Relaxed crystal structures

SrHI (P4/nmm), relaxed in vdW-DF-cx:
{"group": "P4/nmm", "origin": 2, "cell": {"a": 4.311, "c": 8.063}, "sites": [["Sr", "2c", 0.25, 0.25, 0.1587], ["H", "2a", 0.75, 0.25, 0], ["I", "2c", 0.25, 0.25, 0.6628]]}

BaHCl (P4/nmm), relaxed in vdW-DF-cx:
{"group": "P4/nmm", "origin": 2, "cell": {"a": 4.348, "c": 7.114}, "sites": [["Ba", "2c", 0.25, 0.25, 0.2079], ["H", "2a", 0.75, 0.25, 0], ["Cl", "2c", 0.25, 0.25, 0.6554]]}

BaHF (F-43m), relaxed in vdW-DF-cx:
{"group": "F-43m", "cell": {"a": 6.198}, "sites": [["Ba", "4a", 0, 0, 0], ["H", "4c", 0.25, 0.25, 0.25], ["F", "4d", 0.75, 0.75, 0.75]]}

BaHF (Pnma), relaxed in vdW-DF-cx:
{"group": "Pnma", "cell": {"a": 6.808, "b": 4.107, "c": 7.852}, "sites": [["Ba", "4c", 0.2396, 0.25, 0.1143], ["F", "4c", 0.3559, 0.25, 0.4292], ["H", "4c", 0.9697, 0.25, 0.6743]]}

LaHO (Pnma), relaxed in vdW-DF-cx:
{"group": "Pnma", "cell": {"a": 6.299, "b": 3.876, "c": 7.071}, "sites": [["La", "4c", 0.225, 0.25, 0.1025], ["O", "4c", 0.3473, 0.25, 0.4212], ["H", "4c", 0.9737, 0.25, 0.6724]]}

BaHF (P-62m), relaxed in vdW-DF-cx:
{"group": "P-62m", "cell": {"a": 6.807, "c": 4.039}, "sites": [["Ba", "1b", 0, 0, 0.5], ["Ba", "2c", "1/3", "2/3", 0], ["F", "3f", 0.2556, 0, 0], ["H", "3g", 0.5841, 0, 0.5]]}

Ca3O(OH)4 (R-3m), relaxed in vdW-DF-cx:
{"group": "R-3m", "cell": {"a": 3.51, "c": 37.108}, "sites": [["Ca", "3b", 0, 0, 0.5], ["Ca", "6c", 0, 0, 0.37], ["O", "3a", 0, 0, 0], ["O", "6c", 0, 0, 0.2654], ["O", "6c", 0, 0, 0.1352], ["H", "6c", 0, 0, 0.2392], ["H", "6c", 0, 0, 0.1089]]}

Ba3O(OH)4 (R-3m), relaxed in vdW-DF-cx:
{"group": "R-3m", "cell": {"a": 4.067, "c": 39.676}, "sites": [["Ba", "3b", 0, 0, 0.5], ["Ba", "6c", 0, 0, 0.3722], ["O", "3a", 0, 0, 0], ["O", "6c", 0, 0, 0.2625], ["O", "6c", 0, 0, 0.1343], ["H", "6c", 0, 0, 0.238], ["H", "6c", 0, 0, 0.1098]]}

Sr3O(OH)4 (R-3m), relaxed in vdW-DF-cx:
{"group": "R-3m", "cell": {"a": 3.781, "c": 38.482}, "sites": [["Sr", "3b", 0, 0, 0.5], ["Sr", "6c", 0, 0, 0.3712], ["O", "3a", 0, 0, 0], ["O", "6c", 0, 0, 0.2639], ["O", "6c", 0, 0, 0.1348], ["H", "6c", 0, 0, 0.2386], ["H", "6c", 0, 0, 0.1095]]}

Cd3O(OH)4 (R-3m), relaxed in vdW-DF-cx:
{"group": "R-3m", "cell": {"a": 3.464, "c": 35.578}, "sites": [["Cd", "3b", 0, 0, 0.5], ["Cd", "6c", 0, 0, 0.3699], ["O", "3a", 0, 0, 0], ["O", "6c", 0, 0, 0.2651], ["O", "6c", 0, 0, 0.1349], ["H", "6c", 0, 0, 0.2376], ["H", "6c", 0, 0, 0.1075]]}

BaHF (Pnma), relaxed in r2SCAN:
{"group": "Pnma", "cell": {"a": 6.89, "b": 4.145, "c": 7.88}, "sites": [["Ba", "4c", 0.2377, 0.25, 0.1138], ["F", "4c", 0.3568, 0.25, 0.4291], ["H", "4c", 0.9702, 0.25, 0.6735]]}
